Relaxed structures from a DFT study of these cases:
- In on Si's site with added H near the interface of HfO2/SiO2 on Si0.75Ge0.25(001) strained to Si
- In on Si's site near the interface of HfO2/SiO2 on Si0.75Ge0.25(001) strained to Si

They can include metastable forms and reference structures, such as a clean host or a free molecule. Learned potentials proposed many of the starting structures, and made any amorphous part.

A periodic cell (Ge22H5Hf33InO130Si99, charge -2), relaxed in r2SCAN:
290
Lattice="10.8885 0 0 0 10.8885 0 1.0626 -0.3853 38.1647" pbc="T T T"
O 2.848 2.767 0.023
O 8.319 8.13 0.076
Si 4.05 3.868 0.216
Si 9.477 9.274 0.201
Si 1.605 1.752 0.326
Si 2.002 7.068 0.301
Si 4.073 9.389 0.272
Si 7.211 6.984 0.401
Si 7.506 1.806 0.486
Si 9.146 3.573 0.475
Ge 2.837 0.059 1.537
Si 0.247 8.146 1.498
Si 8.516 0.054 1.629
Si 5.678 2.78 1.589
Si 3.077 5.511 1.63
Ge 5.593 8.183 1.621
Ge 8.315 5.395 1.725
Ge 0.076 2.763 1.754
Si 4.309 1.384 2.929
Ge 1.571 4.215 2.988
Si 9.819 6.792 2.962
Si 1.527 9.525 2.969
Ge 7.029 9.611 2.961
Si 6.917 4.092 3.117
Si 4.341 6.809 3.107
Si 9.775 1.296 3.164
Ge 2.947 2.743 4.348
Ge 8.411 8.163 4.346
Si 5.623 0.039 4.359
Si 8.346 2.715 4.409
Si 0.227 5.517 4.428
Si 2.917 8.204 4.372
Si 0.265 -0.041 4.467
Si 5.656 5.469 4.504
Si 6.987 1.358 5.738
Si 9.745 4.102 5.745
Si 1.605 1.373 5.791
Si 4.251 4.122 5.786
Si 7.037 6.838 5.807
Si 1.587 6.853 5.774
Si 9.75 9.523 5.778
Si 4.301 9.551 5.764
Ge 8.37 0.008 7.144
Si 0.214 2.739 7.122
Ge 5.611 2.709 7.106
Si 8.427 5.484 7.124
Si 2.979 0.049 7.163
Ge 2.952 5.52 7.204
Si 5.632 8.164 7.161
Ge 11.08 8.154 7.183
Si 9.79 1.366 8.518
Si 1.52 4.121 8.512
Ge 7.037 4.098 8.451
Si 6.995 9.516 8.524
Si 4.298 1.386 8.585
Si 4.448 6.741 8.642
Si 9.712 6.803 8.601
Ge 1.606 9.559 8.557
Si 5.707 0.014 9.902
Si 11.071 -0.001 9.923
Ge 8.39 2.705 9.903
Si 2.904 2.815 9.865
Si 8.358 8.212 9.946
Si 11.09 5.46 9.954
Ge 3.012 8.15 9.951
Si 5.865 5.262 10.153
H 6.839 4.306 11.018
Si 1.563 1.413 11.157
Si 7.045 1.316 11.302
Si 9.673 4.141 11.287
Si 4.159 4.178 11.301
Si 1.522 6.866 11.338
Si 7.005 6.903 11.345
Si 4.364 9.599 11.296
Si 9.708 9.553 11.371
Ge 11.044 2.688 12.546
Ge 2.972 0.136 12.559
Si 2.918 5.577 12.669
Ge 8.379 5.554 12.737
Si 11.083 8.214 12.734
Si 8.331 0.005 12.756
In 5.635 2.772 12.832
Ge 5.666 8.243 12.773
Ge 1.587 4.071 13.885
Si 1.649 9.624 13.902
Si 9.734 1.35 14.061
Si 4.233 6.88 14.169
Si 9.778 6.868 14.161
Si 4.227 1.235 14.266
Si 7.106 4.241 14.283
Ge 7.03 9.587 14.356
Si 0.5 0.2 15.316
Si 2.575 2.461 15.28
Si 10.995 5.223 15.283
Si 8.783 3.049 15.371
Si 3.235 8.7 15.363
Si 5.892 5.837 15.485
Si 5.018 10.317 15.506
Si 8.247 7.912 15.649
O 1.394 1.469 15.859
O 9.959 4.082 15.936
O 6.97 6.959 16.01
H 0.906 5.828 16.376
O 3.026 3.324 16.603
O 8.214 2.24 16.698
O 11.157 10.223 16.719
O 2.426 8.581 16.844
O 5.133 5.427 16.892
H 5.265 10.667 16.94
O 8.901 8.145 17.169
Si 1.256 9.348 17.671
Si 2.586 3.403 18.139
O 6.463 3.546 18.136
Si 7.865 2.736 18.179
O 10.018 5.94 18.183
O 1.065 3.991 18.308
Si 5.306 4.668 18.28
Si 9.776 7.532 18.376
O 11.206 8.28 18.463
O 9.207 3.498 18.74
O 2.692 1.932 18.792
O 3.821 4.242 18.818
Si 10.491 4.519 18.814
O 1.972 10.271 18.816
O 7.486 1.492 19.129
O 5.931 5.599 19.471
Si 2.058 0.752 19.66
O 8.984 7.736 19.828
O 11.438 1.258 20.04
O 6.663 10.072 20.154
Si 7.529 0.549 20.413
O 10.711 4.787 20.4
O 9.113 0.237 20.657
O 2.902 0.557 21.035
Si 6.363 5.184 20.968
Si 10.392 1.024 21.215
O 7.806 4.539 21.279
Si 9.176 7.983 21.41
Hf 5.987 8.783 21.451
O 5.264 4.146 21.603
O 6.351 6.648 21.698
O 7.049 1.222 21.8
O 3.229 5.751 21.831
O 10.327 8.956 21.805
Hf 9.705 4.461 21.976
O 10.033 2.41 22.065
O 4.138 8.223 22.073
O 7.824 8.553 22.234
O 2.822 3.136 22.326
Si 3.865 4.355 22.347
O 9.313 6.577 22.278
O 1.534 7.697 22.318
O 11.07 0.284 22.497
Si 2.994 7.177 22.539
O 5.394 10.254 22.73
Hf 3.12 1.023 22.927
O 11.272 4.805 23.316
Hf 0.683 9.234 23.298
Hf 7.558 6.613 23.497
O 2.581 9.948 23.46
Hf 6.563 0.839 23.678
O 4.88 1.937 23.732
O 1.583 1.807 23.911
O 3.822 4.583 24.01
O 6.447 4.983 23.989
Hf 10.424 1.536 24.108
O 8.839 4.854 24.133
O 8.396 1.968 24.165
O 3.323 7.189 24.215
O 5.86 7.591 24.229
Hf 1.828 3.82 24.335
Hf 4.432 9.177 24.28
O 11.446 7.824 24.83
Hf 10.41 6.029 24.887
O 10.618 10.597 24.892
O 8.707 7.444 24.954
O 6.21 10.133 25.046
Hf 5.019 5.903 25.149
O 3.708 0.32 25.23
Hf 7.488 3.591 25.172
O 10.982 3.059 25.422
O 1.358 5.472 25.63
O 6.562 1.658 25.697
Hf 4.521 2.181 25.865
O 2.701 3.004 26.065
O 5.57 3.993 26.103
Hf 2.14 7.306 26.171
O 3.701 8.758 26.19
O 6.683 6.256 26.489
O 3.74 6.007 26.671
O 8.588 9.76 26.683
O 9.774 5.987 26.768
Hf 6.802 -0.252 26.906
Hf 8.281 7.574 26.942
Hf 10.508 10.408 26.946
O 1.443 0.761 27.007
O 1.267 9.109 27.03
O 7.982 3.744 27.066
Hf 3.01 10.46 27.063
O 9.911 1.438 27.195
Hf 0.927 2.701 27.315
O 4.681 0.886 27.513
O 6.474 8.809 27.71
Hf 6.495 4.901 28.053
O 1.935 6.896 28.233
O 9.957 7.936 28.179
O 7.254 1.123 28.344
O 10.377 3.902 28.355
Hf 8.864 2.484 28.534
O 2.223 3.784 28.477
O 4.886 3.67 28.631
Hf 3.368 5.46 28.656
O 8.009 6.158 28.709
Hf 9.942 5.842 28.906
O 5.211 6.382 29.005
O 2.757 9.711 29.03
O 10.605 10.323 29.03
Hf 0.818 8.499 29.137
Hf 5.584 1.87 29.357
O 0.911 1.855 29.499
Hf 5.749 8.32 29.542
O 7.287 3.456 29.558
O 5.401 10.48 29.819
O 3.712 1.497 30.043
O 11.057 6.919 30.264
O 9.268 1.87 30.426
Hf 2.343 2.959 30.354
O 2.889 5.099 30.539
O 7.368 8.192 30.513
Hf 10.887 0.477 30.741
Hf 3.598 10.355 30.68
O 9.525 4.656 30.881
O 4.388 8.46 31.038
O 0.895 9.346 31.043
O 5.833 2.495 31.385
Hf 7.914 3.231 31.552
O 1.932 0.839 31.748
O 1.036 3.669 31.802
Si 10.558 4.487 32.104
Si 7.696 8.386 32.084
O 3.483 3.362 32.222
O 7.054 4.92 32.208
O 9.156 7.821 32.341
Hf 11.15 7.853 32.304
O 9.863 0.082 32.425
O 2.376 7.195 32.408
O 7.45 9.934 32.453
Hf 2.495 5.166 32.621
Si 4.817 2.584 32.664
O 7.782 1.683 32.763
O 11.218 5.794 32.771
O 3.191 9.819 32.847
O 6.482 7.576 32.897
O 4.248 1.092 33.01
Si 8.389 0.23 33.072
Si 2.731 0.459 33.141
O 4.708 5.928 33.084
Hf 4.035 7.933 33.118
O 9.726 3.57 33.191
Si 6.358 5.922 33.236
O 5.432 3.302 33.988
O 11.173 8.719 34.076
O 1.905 0.765 34.452
O 2.43 5.179 34.572
O 7.172 5.823 34.64
O 8.238 0.047 34.688
Si 9.958 3.418 34.865
O 3.395 7.59 34.959
O 11.49 2.869 35.171
O 3.47 2.532 35.435
O 8.76 2.489 35.379
O 9.621 4.903 35.384
O 9.24 7.457 35.361
Si 5.098 2.787 35.526
Si 10.735 8.131 35.516
O 6.171 1.546 35.642
Si 1.94 1.95 35.578
Si 8.473 6.049 35.608
Si 2.419 6.429 35.604
Si 7.784 1.221 35.71
O 11.795 6.954 35.838
O 5.438 3.791 36.755
O 10.811 9.203 36.751
O 1.852 1.263 37.03
O 2.824 5.862 37.063
O 7.864 5.971 37.1
O 8.122 0.759 37.2
H 5.782 9.572 37.22
H 10.688 3.605 37.305
O 4.024 7.904 37.94

A periodic cell (Ge22H5Hf33InO130Si99, charge -2), relaxed in r2SCAN:
290
Lattice="10.8885 0 0 0 10.8885 0 1.0626 -0.3853 38.1647" pbc="T T T"
O 2.839 2.762 0.025
O 8.308 8.13 0.078
Si 4.04 3.864 0.219
Si 9.469 9.271 0.2
Si 1.594 1.748 0.325
Si 1.993 7.06 0.298
Si 4.064 9.382 0.27
Si 7.201 6.983 0.402
Si 7.497 1.799 0.485
Si 9.136 3.566 0.473
Ge 2.825 0.052 1.532
Si 0.238 8.14 1.493
Si 8.507 0.048 1.631
Si 5.67 2.774 1.589
Si 3.061 5.504 1.634
Ge 5.583 8.182 1.625
Ge 8.303 5.388 1.721
Ge 0.066 2.757 1.754
Si 4.295 1.379 2.924
Ge 1.552 4.209 2.998
Si 9.807 6.786 2.954
Si 1.515 9.52 2.965
Ge 7.017 9.612 2.968
Si 6.907 4.087 3.117
Si 4.33 6.803 3.106
Si 9.766 1.29 3.165
Ge 2.935 2.733 4.346
Ge 8.4 8.153 4.338
Si 5.613 0.051 4.363
Si 8.341 2.714 4.408
Si 0.2 5.512 4.434
Si 2.903 8.196 4.367
Si 5.642 5.46 4.503
Si 0.253 10.839 4.465
Si 6.981 1.372 5.748
Si 4.28 9.56 5.748
Si 1.591 1.368 5.788
Si 4.244 4.105 5.787
Si 9.72 4.098 5.765
Si 7.036 6.817 5.804
Si 1.562 6.854 5.768
Si 9.741 9.503 5.77
Ge 8.362 -0.006 7.124
Si 0.215 2.742 7.124
Ge 5.611 2.721 7.136
Si 5.65 8.191 7.12
Si 2.962 0.044 7.16
Ge 2.886 5.469 7.183
Si 8.41 5.483 7.167
Ge 11.053 8.134 7.193
Si 9.77 1.367 8.484
Ge 7.001 4.129 8.527
Si 4.313 6.846 8.525
Si 7 9.508 8.522
Ge 1.57 9.564 8.547
Si 4.292 1.371 8.576
Si 1.471 4.122 8.567
Si 9.733 6.76 8.64
Si 5.684 -0.018 9.892
Si 11.056 0.017 9.922
Ge 8.357 2.652 9.87
Si 2.93 2.82 9.851
Si 5.632 5.509 9.915
Si 8.367 8.194 9.931
Ge 2.932 8.152 9.978
Si 10.956 5.328 10.065
Si 1.616 1.392 11.137
Si 7.028 1.275 11.284
Si 4.236 4.2 11.256
Si 1.474 6.789 11.325
Si 6.98 6.87 11.289
Si 4.359 9.556 11.286
Si 9.71 9.541 11.365
Si 9.461 3.875 11.56
Ge 2.987 0.1 12.541
H 8.548 2.985 12.523
Ge 11.154 2.622 12.576
Si 8.352 0.002 12.748
Si 2.955 5.57 12.652
Ge 5.673 8.21 12.749
Si 11.096 8.201 12.721
In 5.671 2.78 12.813
Ge 8.325 5.601 12.755
Ge 1.634 4.073 13.891
Si 1.65 9.616 13.898
Si 9.763 1.335 14.062
Si 9.756 6.893 14.142
Si 4.227 1.247 14.218
Si 4.241 6.885 14.168
Si 7.083 4.262 14.3
Ge 7.042 9.569 14.321
Si 10.984 5.226 15.238
Si 0.505 0.191 15.325
Si 2.593 2.456 15.287
Si 8.785 3.041 15.339
Si 3.247 8.711 15.347
Si 5.886 5.853 15.509
Si 5.034 10.333 15.458
Si 8.247 7.918 15.656
O 1.424 1.45 15.864
O 9.962 4.082 15.9
O 6.971 6.97 16.04
H 0.877 5.858 16.331
O 3.066 3.293 16.618
O 8.218 2.246 16.681
O 11.184 10.213 16.732
O 2.462 8.586 16.842
O 5.109 5.466 16.916
H 5.295 10.687 16.888
O 8.921 8.154 17.168
Si 1.287 9.338 17.675
Si 2.601 3.394 18.145
O 6.471 3.567 18.11
Si 7.868 2.746 18.159
O 10.03 5.938 18.173
O 1.077 3.987 18.291
Si 5.306 4.678 18.283
Si 9.797 7.531 18.369
O 11.235 8.264 18.461
O 9.215 3.499 18.724
O 2.7 1.929 18.812
O 3.828 4.238 18.832
Si 10.502 4.515 18.798
O 1.996 10.258 18.828
O 7.479 1.512 19.124
O 5.938 5.597 19.479
Si 2.067 0.742 19.668
O 9.003 7.735 19.822
O 11.443 1.243 20.04
O 6.663 10.084 20.15
Si 7.526 0.565 20.405
O 10.721 4.778 20.387
O 9.109 0.248 20.652
O 2.905 0.551 21.048
Si 6.369 5.184 20.974
Si 10.393 1.024 21.213
O 7.815 4.544 21.287
Si 9.188 7.985 21.403
Hf 5.995 8.788 21.443
O 5.273 4.145 21.611
O 6.355 6.65 21.701
O 7.046 1.233 21.796
O 3.238 5.754 21.832
O 10.336 8.961 21.799
Hf 9.718 4.465 21.967
O 10.04 2.414 22.063
O 4.147 8.227 22.077
O 7.833 8.554 22.223
O 2.828 3.139 22.33
Si 3.872 4.357 22.349
O 9.325 6.58 22.275
O 1.542 7.699 22.317
O 11.066 0.285 22.499
Si 3.003 7.18 22.538
O 5.405 10.255 22.728
Hf 3.124 1.025 22.934
O 11.28 4.809 23.314
Hf 0.689 9.236 23.296
Hf 7.566 6.614 23.491
O 2.586 9.949 23.464
Hf 6.567 0.844 23.673
O 4.885 1.941 23.735
O 1.585 1.81 23.911
O 3.828 4.586 24.012
O 6.454 4.986 23.991
Hf 10.427 1.539 24.106
O 8.846 4.856 24.132
O 8.4 1.971 24.162
O 3.33 7.191 24.215
O 5.869 7.593 24.231
Hf 1.834 3.823 24.334
Hf 4.442 9.176 24.275
O 11.451 7.827 24.828
Hf 10.415 6.031 24.885
O 10.621 10.6 24.892
O 8.711 7.446 24.951
O 6.213 10.138 25.045
Hf 5.026 5.906 25.149
O 3.71 0.328 25.23
Hf 7.496 3.595 25.171
O 10.986 3.063 25.421
O 1.363 5.475 25.63
O 6.568 1.661 25.697
Hf 4.529 2.186 25.868
O 2.707 3.005 26.064
O 5.578 3.997 26.103
Hf 2.146 7.309 26.168
O 3.706 8.762 26.187
O 6.687 6.26 26.492
O 3.745 6.01 26.67
O 8.592 9.761 26.682
O 9.778 5.99 26.766
Hf 6.809 -0.249 26.904
Hf 8.285 7.575 26.939
Hf 10.512 10.41 26.944
O 1.446 0.764 27.006
O 1.272 9.112 27.028
O 7.987 3.746 27.066
Hf 3.014 10.464 27.059
O 9.914 1.441 27.193
Hf 0.93 2.704 27.312
O 4.684 0.886 27.512
O 6.475 8.815 27.709
Hf 6.499 4.902 28.052
O 1.938 6.899 28.231
O 9.961 7.938 28.178
O 7.256 1.125 28.344
O 10.38 3.904 28.354
Hf 8.868 2.486 28.534
O 2.226 3.785 28.475
O 4.89 3.668 28.626
Hf 3.37 5.462 28.653
O 8.013 6.159 28.708
Hf 9.945 5.844 28.904
O 5.213 6.383 29.005
O 2.762 9.713 29.027
O 10.608 10.325 29.029
Hf 0.822 8.501 29.135
Hf 5.586 1.87 29.358
O 0.912 1.857 29.498
Hf 5.747 8.323 29.539
O 7.288 3.456 29.558
O 5.402 10.483 29.822
O 3.713 1.499 30.043
O 11.06 6.922 30.263
O 9.27 1.872 30.426
Hf 2.344 2.961 30.353
O 2.89 5.101 30.536
O 7.366 8.192 30.51
Hf 10.888 0.479 30.739
Hf 3.598 10.357 30.679
O 9.525 4.657 30.88
O 4.388 8.462 31.037
O 0.899 9.348 31.042
O 5.833 2.498 31.386
Hf 7.915 3.233 31.551
O 1.933 0.841 31.747
O 1.036 3.672 31.801
Si 10.557 4.489 32.103
Si 7.695 8.387 32.081
O 3.482 3.364 32.221
O 7.054 4.921 32.208
O 9.155 7.823 32.338
Hf 11.149 7.856 32.302
O 9.863 0.081 32.423
O 2.375 7.198 32.407
O 7.449 9.935 32.449
Hf 2.494 5.169 32.617
Si 4.816 2.587 32.665
O 7.783 1.684 32.761
O 11.217 5.797 32.77
O 3.192 9.822 32.848
O 6.482 7.577 32.895
O 4.247 1.095 33.012
Si 8.389 0.23 33.069
Si 2.731 0.461 33.14
O 4.706 5.93 33.081
Hf 4.034 7.935 33.117
O 9.726 3.572 33.191
Si 6.356 5.923 33.234
O 5.428 3.306 33.99
O 11.17 8.718 34.076
O 1.903 0.766 34.45
O 2.427 5.179 34.569
O 7.167 5.824 34.639
O 8.235 0.046 34.686
Si 9.955 3.418 34.865
O 3.394 7.588 34.958
O 11.487 2.87 35.171
O 3.466 2.532 35.437
O 8.757 2.487 35.377
O 9.615 4.902 35.387
O 9.237 7.456 35.361
Si 5.094 2.787 35.526
Si 10.732 8.13 35.515
O 6.168 1.546 35.64
Si 1.936 1.95 35.577
Si 8.468 6.049 35.609
Si 2.417 6.427 35.601
Si 7.78 1.22 35.707
O 11.793 6.954 35.838
O 5.431 3.788 36.759
O 10.804 9.201 36.752
O 1.844 1.262 37.028
O 2.819 5.855 37.06
O 7.855 5.974 37.099
O 8.116 0.755 37.197
H 5.775 9.563 37.218
H 10.678 3.596 37.302
O 4.017 7.895 37.938

A periodic cell (Ge22H5Hf33InO130Si99, charge -2), relaxed in r2SCAN:
290
Lattice="10.8885 0 0 0 10.8885 0 1.0626 -0.3853 38.1647" pbc="T T T"
O 2.842 2.779 0.052
O 8.315 8.139 0.102
Si 4.046 3.878 0.221
Si 9.476 9.279 0.204
Si 1.602 1.757 0.332
Si 2.005 7.073 0.301
Si 4.08 9.395 0.286
Si 7.21 6.989 0.41
Si 7.507 1.81 0.497
Si 9.147 3.57 0.497
Ge 2.836 0.066 1.538
Si 0.247 8.148 1.492
Si 8.522 0.061 1.632
Si 5.676 2.79 1.587
Si 3.076 5.52 1.635
Ge 5.596 8.188 1.635
Ge 8.308 5.396 1.732
Ge 0.076 2.759 1.77
Si 4.309 1.39 2.923
Ge 1.569 4.223 2.999
Si 9.818 6.796 2.954
Si 1.524 9.528 2.962
Ge 7.033 9.623 2.974
Si 6.909 4.095 3.122
Si 4.341 6.812 3.111
Si 9.775 1.292 3.174
Ge 2.947 2.739 4.343
Ge 8.419 8.159 4.34
Si 5.62 0.064 4.353
Si 8.339 2.712 4.392
Si 0.205 5.519 4.424
Si 2.915 8.206 4.35
Si 0.269 -0.045 4.455
Si 5.652 5.479 4.497
Si 6.987 1.374 5.745
Si 9.718 4.101 5.739
Si 1.57 6.865 5.745
Si 4.286 9.574 5.731
Si 1.603 1.367 5.779
Si 4.266 4.114 5.775
Si 7.051 6.825 5.801
Si 9.756 9.521 5.771
Si 2.974 0.048 7.136
Ge 8.37 0.007 7.123
Ge 5.616 2.72 7.126
Si 11.082 2.727 7.084
Ge 2.908 5.491 7.137
Si 8.423 5.481 7.137
Si 5.662 8.212 7.09
Ge 11.077 8.152 7.169
Si 9.774 1.37 8.496
Si 1.49 4.111 8.477
Ge 7.022 4.122 8.511
Si 4.322 6.872 8.479
Si 7.008 9.518 8.52
Ge 1.587 9.579 8.537
Si 4.3 1.362 8.562
Si 9.723 6.795 8.589
Si 2.87 2.775 9.787
Si 5.667 5.553 9.833
Si 5.692 -0.005 9.886
Si 11.054 0.004 9.906
Ge 8.399 2.697 9.904
Si 11.093 5.446 9.935
Ge 2.977 8.175 9.948
Si 8.368 8.182 9.925
Si 1.569 1.391 11.146
Si 4.124 4.316 11.056
Si 7.11 1.231 11.271
Si 9.713 4.104 11.281
Si 1.559 6.807 11.327
Si 6.998 6.831 11.287
Si 9.743 9.501 11.349
Si 4.39 9.556 11.291
H 4.995 3.323 11.769
Ge 2.969 0.081 12.524
Ge 11.06 2.646 12.55
Si 8.382 -0.066 12.745
Si 2.974 5.531 12.679
Ge 8.379 5.495 12.686
Si 11.11 8.159 12.718
Ge 5.688 8.176 12.752
In 5.981 2.43 13.177
Ge 1.616 4.034 13.867
Si 1.65 9.59 13.901
Si 9.749 1.305 14.061
Si 9.762 6.82 14.122
Si 4.251 6.856 14.176
Si 4.155 1.143 14.287
Ge 7.055 9.532 14.335
Si 7.186 4.273 14.357
Si 0.506 0.161 15.325
Si 2.566 2.449 15.304
Si 11.024 5.206 15.253
Si 8.848 3.011 15.399
Si 3.231 8.667 15.363
Si 5.883 5.832 15.521
Si 5.033 10.25 15.495
Si 8.27 7.874 15.649
O 1.384 1.448 15.845
O 10.048 4.027 15.919
O 6.969 6.954 16.013
H 0.924 5.862 16.323
O 3.029 3.301 16.612
O 8.266 2.2 16.705
O 11.181 10.19 16.721
O 2.439 8.555 16.84
O 5.122 5.421 16.909
H 5.303 10.619 16.916
O 8.95 8.099 17.141
Si 1.28 9.326 17.695
O 6.498 3.541 18.048
Si 7.886 2.714 18.188
Si 2.603 3.368 18.165
O 10.053 5.906 18.162
O 1.089 3.973 18.315
Si 5.333 4.638 18.293
Si 9.801 7.494 18.384
O 11.23 8.247 18.459
O 9.232 3.476 18.724
O 2.706 1.888 18.783
O 3.853 4.195 18.82
Si 10.514 4.497 18.841
O 1.999 10.248 18.822
O 7.456 1.493 19.135
O 5.97 5.551 19.474
Si 2.088 0.724 19.698
O 8.996 7.703 19.809
O 0.579 1.231 20.056
O 6.673 10.049 20.137
Si 7.541 0.522 20.411
O 10.722 4.774 20.413
O 9.138 0.228 20.585
Si 6.388 5.162 20.99
O 2.935 0.537 21.057
Si 10.394 1.004 21.215
O 7.827 4.502 21.271
Si 9.194 7.963 21.401
Hf 5.997 8.777 21.469
O 5.28 4.131 21.611
O 6.381 6.635 21.691
O 7.097 1.181 21.807
O 3.249 5.726 21.846
O 10.368 8.925 21.751
O 10.038 2.395 22.048
Hf 9.716 4.44 22.01
O 4.143 8.2 22.025
O 7.854 8.548 22.221
O 2.847 3.115 22.336
O 9.32 6.559 22.265
O 1.547 7.669 22.318
Si 3.887 4.334 22.372
O 11.026 0.251 22.506
Si 3.013 7.162 22.536
O 5.417 10.236 22.733
Hf 3.157 1.015 22.977
O 11.286 4.787 23.322
Hf 0.692 9.21 23.29
O 2.581 9.927 23.448
Hf 7.575 6.62 23.511
Hf 6.602 0.82 23.698
O 4.941 1.939 23.717
O 1.573 1.788 23.901
O 3.842 4.561 24.032
O 6.458 4.99 23.991
Hf 10.428 1.515 24.124
O 8.85 4.849 24.127
O 8.409 1.974 24.161
O 3.345 7.185 24.21
O 5.874 7.598 24.209
Hf 4.433 9.183 24.296
Hf 1.842 3.794 24.352
O 11.456 7.81 24.825
Hf 10.425 6.014 24.901
O 10.63 10.579 24.903
O 8.725 7.445 24.956
O 6.202 10.127 25.065
O 3.707 0.324 25.193
Hf 7.484 3.584 25.177
Hf 5.03 5.911 25.156
O 10.984 3.051 25.427
O 1.373 5.465 25.635
O 6.576 1.658 25.705
Hf 4.514 2.19 25.837
O 2.687 3.003 26.095
O 5.577 4.007 26.117
Hf 2.144 7.304 26.182
O 3.706 8.751 26.196
O 6.689 6.269 26.485
O 3.749 6.013 26.679
O 8.579 9.768 26.69
O 9.788 5.988 26.776
Hf 6.764 -0.252 26.93
Hf 8.284 7.592 26.947
O 1.44 0.761 27.022
O 1.266 9.106 27.032
Hf 10.499 10.401 26.956
O 7.989 3.75 27.065
Hf 3.02 10.47 27.053
O 9.913 1.438 27.2
Hf 0.927 2.699 27.326
O 4.71 0.881 27.502
O 6.503 8.784 27.726
Hf 6.497 4.909 28.05
O 1.929 6.892 28.238
O 9.963 7.947 28.178
O 7.264 1.124 28.358
O 10.375 3.904 28.367
Hf 8.861 2.485 28.532
O 2.215 3.791 28.496
O 4.873 3.708 28.66
Hf 3.378 5.458 28.664
O 8.014 6.165 28.71
Hf 9.945 5.847 28.904
O 5.216 6.391 29.012
O 2.751 9.712 29.027
O 10.606 10.326 29.043
Hf 0.825 8.504 29.137
Hf 5.577 1.88 29.328
O 0.911 1.858 29.515
Hf 5.759 8.319 29.547
O 7.283 3.463 29.554
O 5.399 10.471 29.807
O 3.714 1.496 30.038
O 11.05 6.931 30.276
O 9.264 1.875 30.433
Hf 2.347 2.961 30.361
O 7.375 8.195 30.532
O 2.886 5.113 30.551
Hf 10.886 0.482 30.745
Hf 3.597 10.353 30.669
O 9.523 4.655 30.898
O 4.391 8.462 31.049
O 0.906 9.352 31.051
O 5.836 2.498 31.384
Hf 7.909 3.232 31.543
O 1.939 0.846 31.756
O 1.04 3.673 31.815
Si 10.56 4.489 32.116
Si 7.699 8.396 32.1
O 3.489 3.369 32.229
O 7.06 4.923 32.222
Hf 11.152 7.857 32.3
O 9.865 0.09 32.438
O 2.377 7.201 32.42
O 9.158 7.834 32.368
O 7.448 9.944 32.47
Hf 2.495 5.171 32.62
Si 4.824 2.591 32.663
O 7.786 1.697 32.781
O 11.219 5.799 32.78
O 6.487 7.583 32.915
O 3.201 9.827 32.857
O 4.255 1.105 33.031
Si 8.391 0.241 33.08
Si 2.741 0.466 33.144
O 4.713 5.933 33.095
Hf 4.04 7.94 33.115
O 9.74 3.574 33.215
Si 6.362 5.927 33.244
O 5.434 3.309 33.995
O 11.183 8.717 34.086
O 1.915 0.773 34.459
O 2.432 5.183 34.581
O 8.244 0.056 34.702
O 7.176 5.825 34.653
Si 9.965 3.424 34.879
O 3.403 7.597 34.97
O 11.496 2.874 35.201
O 8.772 2.495 35.41
O 9.626 4.905 35.414
O 9.247 7.459 35.385
O 3.475 2.538 35.462
Si 5.103 2.794 35.528
Si 10.744 8.132 35.52
Si 1.946 1.953 35.584
Si 8.477 6.052 35.618
Si 2.428 6.435 35.604
Si 7.79 1.228 35.721
O 6.178 1.558 35.661
O 11.805 6.961 35.865
O 5.436 3.796 36.768
O 10.811 9.206 36.762
O 1.856 1.263 37.042
O 2.836 5.867 37.069
O 7.862 5.979 37.114
O 8.118 0.76 37.216
H 5.796 9.578 37.24
H 10.704 3.617 37.339
O 4.027 7.915 37.959
